Relaxed structures from a DFT study of an adlayer of NO on Si-terminated C54-TiSi2(111)

They can include metastable forms and reference structures, such as a clean host or a free molecule. Learned potentials proposed many of the starting structures, and made any amorphous part.

A slab (N8O8Si48Ti24), relaxed in rev-vdW-DF2 with the first 30 atoms held:
88
Lattice="11.8869 0 0 -3.2621 11.4608 0 0 0 22.5" pbc="T T F"
Si 0.07 2.651 6
Si 6.014 2.651 6
Si 2.945 6.471 6
Si 8.889 6.471 6
Si -0.123 10.292 6
Si 5.82 10.292 6
Si 3.042 1.896 6.934
Si 8.986 1.896 6.934
Si -0.026 5.716 6.934
Si 5.917 5.716 6.934
Si 2.849 9.536 6.934
Si 8.792 9.536 6.934
Ti 5.072 0.384 7.256
Ti 11.016 0.384 7.256
Ti 2.004 4.204 7.256
Ti 7.947 4.204 7.256
Ti -1.065 8.024 7.256
Ti 4.879 8.024 7.256
Ti -0.968 3.448 8.19
Ti 4.975 3.448 8.19
Ti 1.907 7.269 8.19
Ti 7.85 7.269 8.19
Ti -1.162 11.089 8.19
Ti 4.782 11.089 8.19
Si 1.062 1.936 8.512
Si 7.005 1.936 8.512
Si 3.937 5.757 8.512
Si 9.88 5.757 8.512
Si 0.868 9.577 8.512
Si 6.812 9.577 8.512
Si 3.986 1.206 9.385
Si 0.934 5.015 9.427
Si 6.872 5.037 9.417
Si -2.135 8.847 9.416
Si 3.825 8.871 9.443
Si 9.979 1.209 9.471
Si 8.79 3.385 9.632
Si 2.921 3.452 9.72
Si -0.139 7.296 9.694
Si 5.8 7.276 9.674
Si 2.711 11.08 9.688
Si 8.693 11.095 9.783
Si -0.02 2.69 10.61
Si 5.832 2.714 10.592
Si 2.832 6.567 10.585
Si 8.832 6.586 10.615
Si 5.696 10.345 10.554
Si -0.252 10.355 10.574
Ti 7.849 1.124 11.038
Ti 1.986 1.123 11.05
Ti -1.042 5.034 11.137
Ti 4.82 5.022 11.129
Ti 1.744 8.806 11.097
Ti 7.719 8.844 11.098
Ti 5.034 0.344 11.904
Ti -1.031 8.024 11.911
Ti 4.881 8.023 11.908
Ti 7.737 4.12 12.029
Ti 2.008 4.209 11.95
Ti 11.055 0.455 12.081
Si 6.807 6.379 12.127
Si 3.906 2.504 12.209
Si 3.708 10.172 12.201
Si 0.931 6.353 12.275
Si -2.204 10.13 12.303
N 9.762 3.916 12.397
Si 9.316 2.246 12.724
N 6.865 8.025 12.751
N 6.862 1.026 12.92
N 1.015 1.098 12.902
N 3.941 4.787 12.98
N 0.833 8.592 12.95
Si 5.972 10.275 13.009
Si 9.214 6.364 13.062
Si 0.152 10.211 13.093
Si 3.292 6.416 13.153
O 10.271 4.941 13.318
Si 5.991 2.459 13.413
Si 0.545 2.716 13.396
O 3.286 3.603 13.534
O 0.199 7.394 13.545
O 3.022 11.256 13.491
O -2.687 11.32 13.555
O 5.958 8.588 13.718
N 7.281 3.696 13.769
N 10.323 1.522 13.89
O -0.655 2.517 14.534
O 6.585 3.15 14.876

A slab (N10O10Si48Ti24), relaxed in rev-vdW-DF2 with the first 30 atoms held:
92
Lattice="11.8869 0 0 -3.2621 11.4608 0 0 0 22.5" pbc="T T F"
Si 0.07 2.651 6
Si 6.014 2.651 6
Si 2.945 6.471 6
Si 8.889 6.471 6
Si -0.123 10.292 6
Si 5.82 10.292 6
Si 3.042 1.896 6.934
Si 8.986 1.896 6.934
Si -0.026 5.716 6.934
Si 5.917 5.716 6.934
Si 2.849 9.536 6.934
Si 8.792 9.536 6.934
Ti 5.072 0.384 7.256
Ti 11.016 0.384 7.256
Ti 2.004 4.204 7.256
Ti 7.947 4.204 7.256
Ti -1.065 8.024 7.256
Ti 4.879 8.024 7.256
Ti -0.968 3.448 8.19
Ti 4.975 3.448 8.19
Ti 1.907 7.269 8.19
Ti 7.85 7.269 8.19
Ti -1.162 11.089 8.19
Ti 4.782 11.089 8.19
Si 1.062 1.936 8.512
Si 7.005 1.936 8.512
Si 3.937 5.757 8.512
Si 9.88 5.757 8.512
Si 0.868 9.577 8.512
Si 6.812 9.577 8.512
Si 9.904 1.19 9.405
Si 3.97 1.292 9.436
Si 0.905 5.002 9.429
Si -2.078 8.846 9.388
Si 3.941 8.837 9.414
Si 6.846 4.997 9.452
Si 2.858 3.482 9.72
Si 8.864 3.452 9.694
Si -0.226 7.171 9.653
Si 5.799 7.181 9.665
Si 8.609 11.051 9.695
Si 2.668 11.187 9.655
Si 8.696 6.423 10.522
Si -0.208 2.653 10.611
Si 5.821 2.735 10.562
Si 2.705 6.458 10.578
Si -0.155 10.591 10.553
Ti 7.801 8.775 10.813
Si 4.986 10.383 11.02
Ti 7.838 1.365 11.14
Ti -1.114 5.049 11.071
Ti 4.788 4.978 11.073
Ti 1.839 1.202 11.181
Ti 2.071 9.019 11.175
N 0.155 9.233 11.614
Ti 10.703 0.257 11.848
Ti 5.073 0.568 11.873
Ti 1.69 4.2 11.933
Ti 4.932 7.824 11.871
Ti -1.348 7.903 11.932
N 6.335 9.564 11.888
Ti 7.835 4.339 11.986
N 4.817 2.957 12.147
N 2.865 7.525 12.121
Si 9.852 2.544 12.295
Si -2.439 10.265 12.567
N 1.872 2.537 12.803
N 9.764 4.199 12.751
O 4.832 6.078 12.813
Si 8.07 7.016 12.834
N 2.193 10.191 12.928
N 6.747 1.348 12.956
Si 3.462 2.064 12.984
Si 3.135 6.005 13.054
Si 3.882 10.479 13.214
Si 0.342 6.157 13.368
Si 0.484 9.576 13.412
N 6.985 4.174 13.534
Si 9.89 5.714 13.521
Si 5.802 2.696 13.617
O 0.272 7.835 13.584
Si 6.571 9.417 13.601
N 7.899 10.586 13.657
O 7.007 7.853 13.895
O 7.347 0.481 13.999
Si -0.374 1.527 14.058
O 4.991 9.548 14.121
O 4.423 1.976 14.345
O -0.748 5.723 14.607
O 6.321 3.828 14.739
O 11.412 0 14.813
O -0.197 2.776 14.937

A slab (N10O10Si48Ti24), relaxed in rev-vdW-DF2 with the first 30 atoms held:
92
Lattice="11.8869 0 0 -3.2621 11.4608 0 0 0 22.5" pbc="T T F"
Si 0.07 2.651 6
Si 6.014 2.651 6
Si 2.945 6.471 6
Si 8.889 6.471 6
Si -0.123 10.292 6
Si 5.82 10.292 6
Si 3.042 1.896 6.934
Si 8.986 1.896 6.934
Si -0.026 5.716 6.934
Si 5.917 5.716 6.934
Si 2.849 9.536 6.934
Si 8.792 9.536 6.934
Ti 5.072 0.384 7.256
Ti 11.016 0.384 7.256
Ti 2.004 4.204 7.256
Ti 7.947 4.204 7.256
Ti -1.065 8.024 7.256
Ti 4.879 8.024 7.256
Ti -0.968 3.448 8.19
Ti 4.975 3.448 8.19
Ti 1.907 7.269 8.19
Ti 7.85 7.269 8.19
Ti -1.162 11.089 8.19
Ti 4.782 11.089 8.19
Si 1.062 1.936 8.512
Si 7.005 1.936 8.512
Si 3.937 5.757 8.512
Si 9.88 5.757 8.512
Si 0.868 9.577 8.512
Si 6.812 9.577 8.512
Si 9.927 1.199 9.421
Si 0.912 5.028 9.428
Si 3.777 8.824 9.403
Si -2.045 8.866 9.44
Si 3.964 1.132 9.474
Si 6.891 5.144 9.457
Si 2.928 3.415 9.724
Si -0.162 7.256 9.742
Si 5.776 7.317 9.673
Si 8.641 11.075 9.749
Si 8.831 3.466 9.784
Si 2.74 11.062 9.815
Si 2.773 6.355 10.43
Si 5.486 10.285 10.412
Si 6.162 2.908 10.529
Si 0.127 2.828 10.627
Si 8.832 6.565 10.581
Ti 7.74 8.814 10.902
Si -0.199 10.316 10.851
Ti -1.146 4.95 11.019
Ti 1.851 1.063 11.058
Ti 8.024 1.152 11.136
Ti 4.84 5.061 11.146
Ti 1.854 8.614 11.071
Ti 10.515 0.048 11.926
Ti -1.088 8.199 11.934
Ti 4.886 8.246 11.908
N 6.215 1.857 11.969
Ti 2.128 4.374 12.036
Si 10.107 2.646 12.111
Ti 5.101 0.126 12.233
Ti 7.914 4.556 12.159
Si 0.638 6.366 12.222
Si -2.391 10.332 12.316
N 4.123 3.635 12.434
N 6.625 9.185 12.432
N 0.735 9.728 12.421
O 4.903 6.439 12.742
N 2.963 8.171 12.791
O 8.693 0.41 12.917
N 9.799 4.214 12.875
Si 3.074 2.165 12.95
Si 3.218 6.434 13.012
Si 8.364 7.202 13.056
Si 5.452 2.824 13.211
Si 0.413 1.487 13.274
Si -1.51 6.083 13.4
Si 4.657 10.475 13.374
N 6.907 4.14 13.546
N 2.968 10.763 13.581
N 2.021 3.336 13.745
O -0.139 7.057 13.688
N 8.245 10.715 13.691
O 4.431 1.536 13.781
Si 1.946 9.317 13.766
Si 7.059 9.44 14.076
O 0.726 2.871 14.164
O 10.256 4.685 14.291
O 0.026 0.378 14.527
O 7.75 8.002 14.465
O 6.175 3.509 14.558
O 5.617 9.939 14.705

A slab (N10O10Si48Ti24), relaxed in rev-vdW-DF2 with the first 30 atoms held:
92
Lattice="11.8869 0 0 -3.2621 11.4608 0 0 0 22.5" pbc="T T F"
Si 0.07 2.651 6
Si 6.014 2.651 6
Si 2.945 6.471 6
Si 8.889 6.471 6
Si -0.123 10.292 6
Si 5.82 10.292 6
Si 3.042 1.896 6.934
Si 8.986 1.896 6.934
Si -0.026 5.716 6.934
Si 5.917 5.716 6.934
Si 2.849 9.536 6.934
Si 8.792 9.536 6.934
Ti 5.072 0.384 7.256
Ti 11.016 0.384 7.256
Ti 2.004 4.204 7.256
Ti 7.947 4.204 7.256
Ti -1.065 8.024 7.256
Ti 4.879 8.024 7.256
Ti -0.968 3.448 8.19
Ti 4.975 3.448 8.19
Ti 1.907 7.269 8.19
Ti 7.85 7.269 8.19
Ti -1.162 11.089 8.19
Ti 4.782 11.089 8.19
Si 1.062 1.936 8.512
Si 7.005 1.936 8.512
Si 3.937 5.757 8.512
Si 9.88 5.757 8.512
Si 0.868 9.577 8.512
Si 6.812 9.577 8.512
Si 9.934 1.208 9.415
Si 0.947 5.043 9.42
Si 6.857 5.012 9.437
Si -2.109 8.852 9.398
Si 3.801 8.852 9.415
Si 3.989 1.209 9.465
Si 2.896 3.419 9.712
Si 8.85 3.459 9.723
Si -0.108 7.293 9.733
Si 5.793 7.288 9.732
Si 8.655 11.064 9.66
Si 2.738 11.08 9.763
Si 5.825 2.63 10.528
Si 8.86 6.642 10.539
Si -0.094 2.759 10.573
Si 2.918 6.578 10.61
Si -0.213 10.408 10.598
Si 5.672 10.374 10.594
Ti 1.822 1.162 11.016
Ti -1.081 5.043 11.045
Ti 7.688 8.795 11.045
Ti 7.939 1.186 11.132
Ti 4.851 4.966 11.097
Ti 1.779 8.782 11.149
Ti 10.926 0.357 11.846
Ti 4.885 0.478 12.027
Ti -1.018 7.993 11.971
Ti 4.891 7.991 11.986
Ti 1.934 4.053 12.113
Ti 7.793 4.175 12.102
Si -2.195 10.131 12.055
Si 0.976 6.366 12.247
Si 6.927 6.46 12.171
Si 3.763 10.216 12.235
Si 10.008 2.81 12.261
N 6.703 1.242 12.775
N 9.757 4.506 12.789
N 0.702 1.023 12.916
N 4.053 3.904 12.898
N 6.817 8.749 12.934
Si 3.154 2.082 13.038
Si 5.574 2.717 13.028
N 0.87 8.68 12.991
Si 3.324 6.281 13.104
Si 5.986 10.282 13.146
Si 9.319 6.32 13.186
Si -0.015 10.171 13.161
O -2.77 11.111 13.378
O 3.212 11.429 13.423
O 0.299 7.431 13.549
O 6.277 7.502 13.514
N 9.88 0.353 13.627
N 1.241 3.527 13.684
N 6.94 3.788 13.657
N 3.9 0.134 13.894
Si -0.371 2.05 13.916
O 3.874 4.887 13.986
O 9.903 5.076 14.21
O 3.08 1.222 14.488
O 6.107 3.239 14.602
O 10.54 0.937 14.772
O 0.635 3.064 14.833

A slab (N12O12Si48Ti24), relaxed in rev-vdW-DF2 with the first 30 atoms held:
96
Lattice="11.8869 0 0 -3.2621 11.4608 0 0 0 22.5" pbc="T T F"
Si 0.07 2.651 6
Si 6.014 2.651 6
Si 2.945 6.471 6
Si 8.889 6.471 6
Si -0.123 10.292 6
Si 5.82 10.292 6
Si 3.042 1.896 6.934
Si 8.986 1.896 6.934
Si -0.026 5.716 6.934
Si 5.917 5.716 6.934
Si 2.849 9.536 6.934
Si 8.792 9.536 6.934
Ti 5.072 0.384 7.256
Ti 11.016 0.384 7.256
Ti 2.004 4.204 7.256
Ti 7.947 4.204 7.256
Ti -1.065 8.024 7.256
Ti 4.879 8.024 7.256
Ti -0.968 3.448 8.19
Ti 4.975 3.448 8.19
Ti 1.907 7.269 8.19
Ti 7.85 7.269 8.19
Ti -1.162 11.089 8.19
Ti 4.782 11.089 8.19
Si 1.062 1.936 8.512
Si 7.005 1.936 8.512
Si 3.937 5.757 8.512
Si 9.88 5.757 8.512
Si 0.868 9.577 8.512
Si 6.812 9.577 8.512
Si 3.754 8.842 9.331
Si 4.029 1.192 9.444
Si 0.87 4.977 9.385
Si 6.855 5.075 9.416
Si 9.893 1.232 9.477
Si -2.137 8.851 9.461
Si 2.866 3.387 9.696
Si 8.851 3.48 9.741
Si 5.745 7.362 9.75
Si 8.665 11.045 9.67
Si -0.171 7.289 9.788
Si 2.89 11.077 9.804
Si 5.941 2.643 10.515
Si 2.589 6.326 10.461
Si 5.575 10.332 10.52
Si -0.105 2.705 10.645
Si 8.789 6.615 10.614
Si -0.194 10.4 10.557
Ti 1.93 1.141 10.948
Ti 4.77 4.893 10.955
Ti -1.084 5.067 11.047
Ti 1.787 8.772 11.158
Ti 7.719 8.906 11.205
Ti 7.977 1.134 11.44
Ti 10.865 0.298 11.795
Ti 5.046 0.425 11.8
Ti 2.098 4.158 12.014
Ti 7.87 4.49 11.983
Si 6.334 6.693 12.06
Ti -1.277 8.087 12.155
N 3.294 8.19 12.2
Si 1.004 6.397 12.508
Si -2.13 10.581 12.452
Si 10.448 2.912 12.704
N 4.015 3.647 12.675
Si 3.838 6.612 12.688
N 9.787 4.497 12.814
N 0.57 9.022 12.842
N 6.714 9.758 12.786
Si 3.301 2.017 12.855
Ti 4.7 9.297 12.905
N 6.372 1.711 12.955
Si 5.694 3.338 13.025
N 9.208 0.657 13.051
Si 0.712 2.134 13.145
O 9.066 2.097 13.33
O 2.441 5.933 13.433
O 5.294 7.298 13.405
O 0.413 7.71 13.516
N 9.35 8.178 13.547
N 6.999 4.555 13.605
Si -1.412 5.858 13.625
N 8.585 11.278 13.741
N 4.419 -0.001 13.826
Si 2.981 11.195 13.879
Si -0.141 10.209 14.034
Si 6.882 10.896 14.082
O 3.842 1.308 14.338
O 0.552 0.964 14.422
O 6.727 1.235 14.376
O 6.041 4.141 14.514
O 8.681 8.285 14.527
O 3.895 9.994 14.495
O -0.917 5.785 15.082
N 6.808 10.351 15.942
O 5.92 10.632 16.681

A slab (N12O12Si48Ti24), relaxed in rev-vdW-DF2 with the first 30 atoms held:
96
Lattice="11.8869 0 0 -3.2621 11.4608 0 0 0 22.5" pbc="T T F"
Si 0.07 2.651 6
Si 6.014 2.651 6
Si 2.945 6.471 6
Si 8.889 6.471 6
Si -0.123 10.292 6
Si 5.82 10.292 6
Si 3.042 1.896 6.934
Si 8.986 1.896 6.934
Si -0.026 5.716 6.934
Si 5.917 5.716 6.934
Si 2.849 9.536 6.934
Si 8.792 9.536 6.934
Ti 5.072 0.384 7.256
Ti 11.016 0.384 7.256
Ti 2.004 4.204 7.256
Ti 7.947 4.204 7.256
Ti -1.065 8.024 7.256
Ti 4.879 8.024 7.256
Ti -0.968 3.448 8.19
Ti 4.975 3.448 8.19
Ti 1.907 7.269 8.19
Ti 7.85 7.269 8.19
Ti -1.162 11.089 8.19
Ti 4.782 11.089 8.19
Si 1.062 1.936 8.512
Si 7.005 1.936 8.512
Si 3.937 5.757 8.512
Si 9.88 5.757 8.512
Si 0.868 9.577 8.512
Si 6.812 9.577 8.512
Si 6.822 5.087 9.243
Si 9.972 1.227 9.421
Si 0.864 4.987 9.395
Si -2.151 8.872 9.43
Si 3.811 8.883 9.449
Si 4.053 1.104 9.474
Si 2.828 3.373 9.632
Si 5.728 7.349 9.693
Si 2.785 11.081 9.713
Si 8.779 3.437 9.755
Si -0.216 7.31 9.753
Si 8.714 11.111 9.757
Si 5.723 10.403 10.357
Si 2.733 6.297 10.498
Si 8.801 6.636 10.489
Si -0.146 2.68 10.714
Si 5.454 2.594 10.928
Ti 4.867 4.997 10.877
Ti 7.986 1.098 11.022
Ti -1.229 4.976 10.955
Ti 1.948 1.188 11.05
Ti 1.819 8.674 11.079
Ti 7.737 8.867 11.126
Si -0.105 10.368 11.093
N 6.692 5.235 11.84
Ti 10.666 0.173 11.915
Ti 5.322 0.244 11.974
Ti 2.186 4.244 12.041
Si 0.576 6.409 12.006
Si 6.477 6.915 12.039
Ti -1.515 8.118 12.047
N 4.258 3.573 12.068
N 6.632 2.128 12.236
Ti 4.732 9.263 12.287
Si -2.21 10.536 12.286
N 1.112 10.033 12.467
Ti 7.857 4.026 12.639
N 6.675 9.682 12.719
N 9.068 1.025 12.845
Si 3.658 2.12 12.818
Si 3.587 6.626 12.805
N 2.953 8.215 12.767
Si 10.671 3.284 12.923
N 9.784 4.829 12.982
O 5.186 7.183 13.137
Si 0.676 1.95 13.154
N 3.696 10.655 13.244
O 9.198 2.446 13.292
O -0.369 6.951 13.359
N 9.127 7.821 13.511
O 2.774 5.463 13.575
N 8.627 11.06 13.698
Si 2.286 9.527 13.796
Si 6.322 2.285 14.006
Si 8.158 0.127 14.106
O 4.724 1.836 14.128
Si 10.077 6.254 14.093
O 6.844 3.8 14.219
Si 7.383 9.903 14.326
O 0.45 0.781 14.431
O 8.191 8.277 14.424
O 7.255 1.253 14.889
O 5.999 10.725 14.976
O 10.047 5.946 15.594
N 7.953 9.698 16.232
O 8.851 10.31 16.669

A slab (N12O12Si48Ti24), relaxed in rev-vdW-DF2 with the first 30 atoms held:
96
Lattice="11.8869 0 0 -3.2621 11.4608 0 0 0 22.5" pbc="T T F"
Si 0.07 2.651 6
Si 6.014 2.651 6
Si 2.945 6.471 6
Si 8.889 6.471 6
Si -0.123 10.292 6
Si 5.82 10.292 6
Si 3.042 1.896 6.934
Si 8.986 1.896 6.934
Si -0.026 5.716 6.934
Si 5.917 5.716 6.934
Si 2.849 9.536 6.934
Si 8.792 9.536 6.934
Ti 5.072 0.384 7.256
Ti 11.016 0.384 7.256
Ti 2.004 4.204 7.256
Ti 7.947 4.204 7.256
Ti -1.065 8.024 7.256
Ti 4.879 8.024 7.256
Ti -0.968 3.448 8.19
Ti 4.975 3.448 8.19
Ti 1.907 7.269 8.19
Ti 7.85 7.269 8.19
Ti -1.162 11.089 8.19
Ti 4.782 11.089 8.19
Si 1.062 1.936 8.512
Si 7.005 1.936 8.512
Si 3.937 5.757 8.512
Si 9.88 5.757 8.512
Si 0.868 9.577 8.512
Si 6.812 9.577 8.512
Si 4.03 1.229 9.406
Si 9.92 1.2 9.423
Si 0.827 4.929 9.399
Si 6.831 5.003 9.392
Si -2.138 8.828 9.415
Si 3.845 8.851 9.393
Si 2.901 3.426 9.676
Si 8.831 3.424 9.714
Si -0.164 7.222 9.725
Si 5.765 7.283 9.654
Si 2.702 11.096 9.694
Si 8.671 11.072 9.729
Si 5.897 2.775 10.535
Si 2.559 6.312 10.545
Si -0.099 2.559 10.646
Si 5.698 10.443 10.621
Si 8.868 6.565 10.722
Si -0.264 10.299 10.656
Ti -1.172 4.883 11.002
Ti 4.729 5.067 11.049
Ti 1.866 8.708 11.004
Ti 7.674 8.776 10.982
Ti 2.077 1.214 11.133
Ti 7.848 1.197 11.131
Ti 4.987 0.681 11.822
Ti 10.943 0.35 11.94
Ti 1.717 4.043 11.941
Ti 4.996 8.15 11.918
Si 6.794 6.401 11.968
N 3.539 6.869 11.967
Ti -1.114 8.098 12.013
Ti 7.834 4.18 12.081
Si 9.829 2.552 12.158
Si 0.7 6.302 12.153
Si 3.667 10.325 12.17
N -0.024 11.333 12.243
Si -2.444 10.107 12.317
N 0.775 8.894 12.737
N 9.76 4.177 12.807
N 3.687 4.37 12.755
N 6.922 8.603 12.868
N 6.731 1.139 13.003
Si 3.853 2.697 13.188
Si 6.308 10.178 13.286
Si 3.142 5.899 13.412
O 6.331 7.342 13.397
O 0.539 7.604 13.357
O 4.698 9.697 13.439
O 2.764 11.314 13.379
N 0.468 3.844 13.487
N 9.605 7.945 13.506
Si 1.476 1.659 13.697
Si -0.052 10.179 13.711
N -3.14 11.062 13.672
N 7.202 3.783 13.755
Si -0.906 4.906 13.793
Si 6.069 2.446 13.988
O 0.174 2.618 14.179
O 2.871 2.17 14.444
O 1.035 0.25 14.535
O 8.958 7.911 14.473
O 3.187 6.451 14.839
N 7.357 10.616 14.826
O -1.079 5.836 14.998
O 7.131 3.25 15.074
O 7.274 11.306 15.775

A slab (N12O12Si48Ti24), relaxed in rev-vdW-DF2 with the first 30 atoms held:
96
Lattice="11.8869 0 0 -3.2621 11.4608 0 0 0 22.5" pbc="T T F"
Si 0.07 2.651 6
Si 6.014 2.651 6
Si 2.945 6.471 6
Si 8.889 6.471 6
Si -0.123 10.292 6
Si 5.82 10.292 6
Si 3.042 1.896 6.934
Si 8.986 1.896 6.934
Si -0.026 5.716 6.934
Si 5.917 5.716 6.934
Si 2.849 9.536 6.934
Si 8.792 9.536 6.934
Ti 5.072 0.384 7.256
Ti 11.016 0.384 7.256
Ti 2.004 4.204 7.256
Ti 7.947 4.204 7.256
Ti -1.065 8.024 7.256
Ti 4.879 8.024 7.256
Ti -0.968 3.448 8.19
Ti 4.975 3.448 8.19
Ti 1.907 7.269 8.19
Ti 7.85 7.269 8.19
Ti -1.162 11.089 8.19
Ti 4.782 11.089 8.19
Si 1.062 1.936 8.512
Si 7.005 1.936 8.512
Si 3.937 5.757 8.512
Si 9.88 5.757 8.512
Si 0.868 9.577 8.512
Si 6.812 9.577 8.512
Si 0.956 4.919 9.35
Si 3.803 8.919 9.303
Si 3.983 1.184 9.399
Si 6.863 5.141 9.414
Si -2.211 8.937 9.35
Si 9.843 1.205 9.453
Si -0.306 7.446 9.548
Si 2.886 3.412 9.743
Si 8.827 3.441 9.76
Si 5.792 7.413 9.829
Si 2.779 11.137 9.777
Si 8.649 11.162 9.814
Si 3.207 6.707 10.491
Si 5.746 10.434 10.504
Si -0.165 2.528 10.589
Si 8.876 6.621 10.574
Si -0.246 10.375 10.594
Si 6.147 2.893 10.665
Ti -1.141 4.855 10.89
Ti 1.981 1.16 11.058
Ti 4.852 5.043 11.149
Ti 1.983 8.787 11.146
Si 0.998 6.383 11.194
Ti 7.839 1.112 11.257
Ti 7.879 8.926 11.254
Ti 4.894 0.212 11.945
Ti 8.042 4.568 12.009
Ti -1.078 7.989 12.04
Ti 10.894 0.354 12.129
Si 6.543 6.802 12.13
N 5.916 1.993 12.194
N 0.392 9.461 12.167
N 3.443 8.461 12.34
Si 9.911 2.656 12.367
N 3.673 3.964 12.378
N -2.376 9.29 12.357
O 0.657 5.28 12.507
Si 3.329 2.301 12.807
N 10.014 4.38 12.807
Si -1.787 10.861 12.821
Si 4.082 6.956 12.94
Ti 5.073 9.58 12.9
N 6.988 9.914 12.92
N 7.004 4.421 13.424
O 5.611 7.552 13.45
Si 0.754 2.143 13.485
Ti 2.393 4.78 13.452
Si -0.704 5.322 13.631
O -1.041 6.893 13.616
Si 0.334 10.151 13.85
N 1.832 10.981 13.795
Si 5.778 2.438 13.897
N -3.136 11.323 13.941
Si 3.471 11.394 13.927
O 3.162 6.318 14.149
O 4.189 2.207 14.266
N 1.094 3.642 14.338
O 6.106 4.03 14.348
Si 7.849 9.865 14.449
O 4.476 10.269 14.532
O 0.608 0.981 14.736
O 6.818 1.425 14.659
O 0.02 4.549 14.907
O 8.398 8.657 15.243
N 6.749 10.449 15.911
O 7.054 11.321 16.642

A slab (N12O12Si48Ti24), relaxed in rev-vdW-DF2 with the first 30 atoms held:
96
Lattice="11.8869 0 0 -3.2621 11.4608 0 0 0 22.5" pbc="T T F"
Si 0.07 2.651 6
Si 6.014 2.651 6
Si 2.945 6.471 6
Si 8.889 6.471 6
Si -0.123 10.292 6
Si 5.82 10.292 6
Si 3.042 1.896 6.934
Si 8.986 1.896 6.934
Si -0.026 5.716 6.934
Si 5.917 5.716 6.934
Si 2.849 9.536 6.934
Si 8.792 9.536 6.934
Ti 5.072 0.384 7.256
Ti 11.016 0.384 7.256
Ti 2.004 4.204 7.256
Ti 7.947 4.204 7.256
Ti -1.065 8.024 7.256
Ti 4.879 8.024 7.256
Ti -0.968 3.448 8.19
Ti 4.975 3.448 8.19
Ti 1.907 7.269 8.19
Ti 7.85 7.269 8.19
Ti -1.162 11.089 8.19
Ti 4.782 11.089 8.19
Si 1.062 1.936 8.512
Si 7.005 1.936 8.512
Si 3.937 5.757 8.512
Si 9.88 5.757 8.512
Si 0.868 9.577 8.512
Si 6.812 9.577 8.512
Si 3.953 1.201 9.447
Si 9.95 1.188 9.414
Si 0.925 5.032 9.419
Si 6.827 5.035 9.404
Si -2.114 8.839 9.465
Si 3.82 8.856 9.461
Si 2.897 3.404 9.687
Si 8.845 3.429 9.68
Si -0.12 7.274 9.694
Si 5.792 7.298 9.699
Si 2.708 11.093 9.704
Si 8.663 11.062 9.728
Si 5.83 2.639 10.499
Si 2.741 6.458 10.466
Si 8.719 6.456 10.485
Si -0.296 10.329 10.626
Si -0.097 2.739 10.654
Si 5.629 10.397 10.782
Ti -1.124 4.988 11.025
Ti 4.803 4.968 11.019
Ti 1.889 1.189 11.103
Ti 7.946 1.285 11.117
Ti 7.731 8.723 11.159
Ti 1.836 8.764 11.247
Ti 10.941 0.431 11.89
Ti 4.81 0.474 11.918
Ti 1.994 4.278 11.855
Ti -1.171 8.016 11.897
Ti 7.77 4.184 11.997
Ti 4.858 8.1 11.956
Si 0.767 6.358 12.228
Si 6.749 6.37 12.2
Si 9.958 2.806 12.364
N 6.724 0.989 12.717
N 9.755 4.543 12.743
N 8.955 7.575 12.702
Si 3.447 10.344 12.721
N 0.477 8.842 12.848
N 4.238 3.822 12.923
N 3.048 7.882 12.875
N 6.53 8.814 12.884
Si -2.489 10.288 12.929
Si 5.762 2.602 12.965
Si 3.371 6.084 12.961
Si 3.257 2.204 13.216
Si -0.204 10.398 13.351
N 1.817 3.201 13.461
O 0.237 7.524 13.487
O 6.218 7.489 13.502
N 7.136 3.604 13.599
Si 8.999 5.911 13.613
O -2.269 8.67 13.593
Si 0.088 1.648 13.733
O 3.753 8.889 13.697
Si 6.371 10.404 13.656
O 7.181 0.076 13.826
N 4.234 0.06 13.921
N 8.048 10.956 13.926
O 4.128 4.997 14.016
O 0.811 2.958 14.448
O 3.549 1.224 14.563
O 6.38 2.983 14.556
O 11.624 0.54 14.947
O 9.064 6.051 15.138
N 5.901 9.964 15.478
O 5.411 10.689 16.266
